Relaxed structures: Im-3m V(110) on I4/mcm Fe2B(211)

9 cells of V(110) on 2 of Fe2B(211), with [1-10] along [1-1-1]; the film is strained by −0.8% and −2.7% in the plane and +2.3% along its normal. The learned potential PET-MAD placed the film on the substrate, for up to three pairs of terminations. DFT then relaxed up to 6 Å on each side of the interface, with the rest of the substrate held and the rest of the film rigid, and the same atoms of each slab alone.

The interface (24 B, 48 Fe and 54 V atoms), relaxed in r2SCAN+rVV10:
126
Lattice="4.168 0 0 -1.9094 13.0785 0 0 0 38.4" pbc="T T F"
B 0.652 2.9 7.559
B -0.303 9.439 7.559
Fe 2.772 5.917 7.725
Fe 1.818 12.457 7.725
Fe 1.665 1.051 8.062
Fe 2.736 3.228 8.057
Fe 0.71 7.59 8.062
Fe 1.781 9.767 8.057
Fe 0.673 4.901 8.394
Fe -0.281 11.44 8.394
B 3.749 1.378 8.56
B 2.794 7.918 8.56
B 1.723 6.396 9.56
B 0.768 12.935 9.56
Fe 0.63 2.874 9.726
Fe -0.324 9.413 9.726
Fe 0.594 0.184 10.059
Fe 2.736 4.547 10.063
Fe -0.361 6.723 10.059
Fe 1.781 11.086 10.063
Fe 2.699 1.857 10.395
Fe 1.745 8.396 10.395
B 0.652 4.874 10.561
B -0.303 11.413 10.561
B -0.419 3.352 11.562
B -1.374 9.892 11.562
Fe 1.701 6.369 11.728
Fe 0.747 12.909 11.728
Fe 0.594 1.503 12.064
Fe 1.665 3.68 12.06
Fe -0.361 8.042 12.064
Fe 0.71 10.219 12.06
Fe -0.398 5.353 12.396
Fe -1.352 11.892 12.396
B 2.678 1.831 12.562
B 1.723 8.37 12.562
B 1.607 0.309 13.563
B 0.652 6.848 13.563
Fe -0.435 3.344 13.746
Fe -1.394 9.876 13.738
Fe 3.693 0.661 14.046
Fe 1.682 4.989 14.088
Fe 2.722 7.177 14.057
Fe 0.756 11.535 14.06
Fe 1.645 2.319 14.393
Fe 0.666 8.836 14.367
B -1.3 11.942 14.497
B -0.395 5.362 14.559
B 2.666 3.757 15.644
B 1.678 10.273 15.601
Fe 1.627 0.307 15.74
Fe 0.601 6.84 15.779
Fe -0.401 10.68 16.005
Fe 3.775 1.917 16.071
Fe 0.578 4.154 16.101
Fe 2.754 8.453 16.058
Fe 1.783 12.313 16.309
Fe 2.668 5.785 16.396
B 1.741 2.355 16.529
B 0.709 8.911 16.492
B 0.558 0.605 17.629
B -0.529 7.212 17.671
Fe 1.628 10.362 17.817
Fe 2.64 3.785 17.916
Fe -0.237 11.919 18.006
Fe 2.649 1.05 18.084
Fe 1.535 7.696 18.087
Fe 0.581 5.396 18.185
Fe -0.511 9.264 18.205
Fe 0.55 2.601 18.257
B 1.923 12.344 18.416
B 2.677 5.952 18.523
V 0.689 0.562 19.974
V -0.708 7.621 20.026
V 1.296 9.192 20.141
V -1.043 10.735 20.125
V 2.907 2.083 20.238
V 1.002 3.482 20.327
V 3.222 4.824 20.31
V 1.308 6.296 20.338
V 0.868 12.183 20.252
V 1.254 7.768 22.343
V -0.896 9.18 22.276
V 1.063 10.614 22.324
V -1.1 12.1 22.31
V 2.935 0.478 22.354
V 0.931 1.877 22.372
V 3.116 3.37 22.442
V 1.136 4.826 22.443
V -0.838 6.29 22.408
V 0.936 0.4 24.546
V 3.071 1.855 24.544
V -0.914 7.744 24.545
V 1.151 9.152 24.51
V -0.971 10.595 24.52
V 1.096 12.073 24.528
V 1.04 3.347 24.566
V 3.205 4.786 24.593
V 1.161 6.253 24.556
V 3.096 0.424 26.739
V 1.032 1.877 26.739
V 3.135 3.331 26.739
V 1.071 4.784 26.739
V 3.174 6.237 26.739
V 1.109 7.69 26.739
V -0.955 9.143 26.739
V 1.148 10.596 26.739
V -0.916 12.05 26.739
V 1.014 0.42 28.906
V 3.117 1.873 28.906
V 1.052 3.326 28.906
V 3.156 4.779 28.906
V 1.091 6.232 28.906
V -0.973 7.686 28.906
V 1.13 9.139 28.906
V -0.935 10.592 28.906
V 1.169 12.045 28.906
V 3.099 0.418 30.926
V 1.034 1.871 30.926
V 3.138 3.324 30.926
V 1.073 4.778 30.926
V 3.176 6.231 30.926
V 1.112 7.684 30.926
V -0.953 9.137 30.926
V 1.151 10.59 30.926
V -0.914 12.043 30.926

The slab of I4/mcm Fe2B(211) alone (24 B and 48 Fe atoms), relaxed in r2SCAN+rVV10:
72
Lattice="4.168 0 0 -1.9094 13.0785 0 0 0 25.6" pbc="T T F"
B 0.652 2.9 7.297
B -0.303 9.439 7.297
Fe 2.772 5.917 7.463
Fe 1.818 12.457 7.463
Fe 1.665 1.051 7.799
Fe 2.736 3.228 7.795
Fe 0.71 7.59 7.799
Fe 1.781 9.767 7.795
Fe 0.673 4.901 8.131
Fe -0.281 11.44 8.131
B 3.749 1.378 8.297
B 2.794 7.918 8.297
B 1.723 6.396 9.298
B 0.768 12.935 9.298
Fe 0.63 2.874 9.464
Fe -0.324 9.413 9.464
Fe 0.594 0.184 9.796
Fe 2.736 4.547 9.8
Fe -0.361 6.723 9.796
Fe 1.781 11.086 9.8
Fe 2.699 1.857 10.132
Fe 1.745 8.396 10.132
B 0.652 4.874 10.298
B -0.303 11.413 10.298
B -0.419 3.352 11.299
B -1.374 9.892 11.299
Fe 1.701 6.369 11.465
Fe 0.747 12.909 11.465
Fe 0.594 1.503 11.802
Fe 1.665 3.68 11.797
Fe -0.361 8.042 11.802
Fe 0.71 10.219 11.797
Fe -0.398 5.353 12.134
Fe -1.352 11.892 12.134
B 2.678 1.831 12.3
B 1.723 8.37 12.3
B 1.607 0.309 13.3
B 0.652 6.848 13.3
Fe -0.435 3.339 13.48
Fe -1.389 9.878 13.48
Fe 3.681 0.657 13.797
Fe 1.689 4.995 13.794
Fe 2.727 7.196 13.797
Fe 0.734 11.534 13.794
Fe 1.633 2.307 14.107
Fe 0.678 8.847 14.107
B -0.367 5.385 14.261
B -1.322 11.925 14.261
B 2.655 3.763 15.309
B 1.7 10.302 15.309
Fe 1.574 0.335 15.522
Fe 0.619 6.875 15.522
Fe 0.573 4.196 15.813
Fe -0.382 10.736 15.814
Fe 3.77 1.945 15.851
Fe 2.815 8.484 15.851
Fe 2.681 5.8 16.041
Fe 1.726 12.34 16.041
B 1.712 2.416 16.227
B 0.757 8.956 16.227
B 0.436 0.581 17.537
Fe 2.631 3.844 17.482
B -0.518 7.12 17.537
Fe 1.677 10.383 17.482
Fe 2.545 1.083 17.711
Fe 1.59 7.622 17.711
Fe 0.592 5.354 17.922
Fe -0.363 11.893 17.922
Fe 0.542 2.649 18.067
B 2.642 5.799 18.134
Fe -0.413 9.188 18.067
B 1.687 12.338 18.134

The strained slab of Im-3m V(110) alone (54 V atoms), relaxed in r2SCAN+rVV10:
54
Lattice="4.168 0 0 -1.9094 13.0785 0 0 0 24" pbc="T T F"
V 1.022 0.416 6.731
V 3.125 1.869 6.731
V 1.06 3.322 6.731
V 3.164 4.775 6.731
V 1.099 6.228 6.731
V -0.965 7.682 6.731
V 1.138 9.135 6.731
V -0.927 10.588 6.731
V 1.177 12.041 6.731
V 3.106 0.416 8.765
V 1.041 1.869 8.765
V 3.144 3.323 8.765
V 1.08 4.776 8.765
V 3.183 6.229 8.765
V 1.119 7.682 8.764
V -0.946 9.135 8.764
V 1.157 10.588 8.765
V -0.907 12.041 8.764
V 1.022 0.417 10.889
V 3.125 1.87 10.889
V 1.06 3.323 10.889
V 3.164 4.776 10.889
V 1.099 6.229 10.889
V -0.965 7.683 10.889
V 1.138 9.136 10.889
V -0.927 10.589 10.889
V 1.177 12.042 10.889
V 3.106 0.416 13.067
V 1.041 1.869 13.067
V 3.145 3.322 13.067
V 1.08 4.775 13.067
V 3.183 6.228 13.067
V 1.119 7.681 13.067
V -0.946 9.135 13.067
V 1.158 10.588 13.067
V -0.907 12.041 13.067
V 1.023 0.411 15.234
V 3.127 1.864 15.234
V 1.062 3.317 15.234
V 3.165 4.771 15.234
V 1.101 6.224 15.234
V -0.964 7.677 15.234
V 1.139 9.13 15.234
V -0.925 10.583 15.234
V 1.178 12.036 15.234
V 3.108 0.409 17.254
V 1.044 1.863 17.254
V 3.147 3.316 17.254
V 1.083 4.769 17.254
V 3.186 6.222 17.254
V 1.121 7.675 17.254
V -0.943 9.129 17.254
V 1.16 10.582 17.254
V -0.905 12.035 17.254
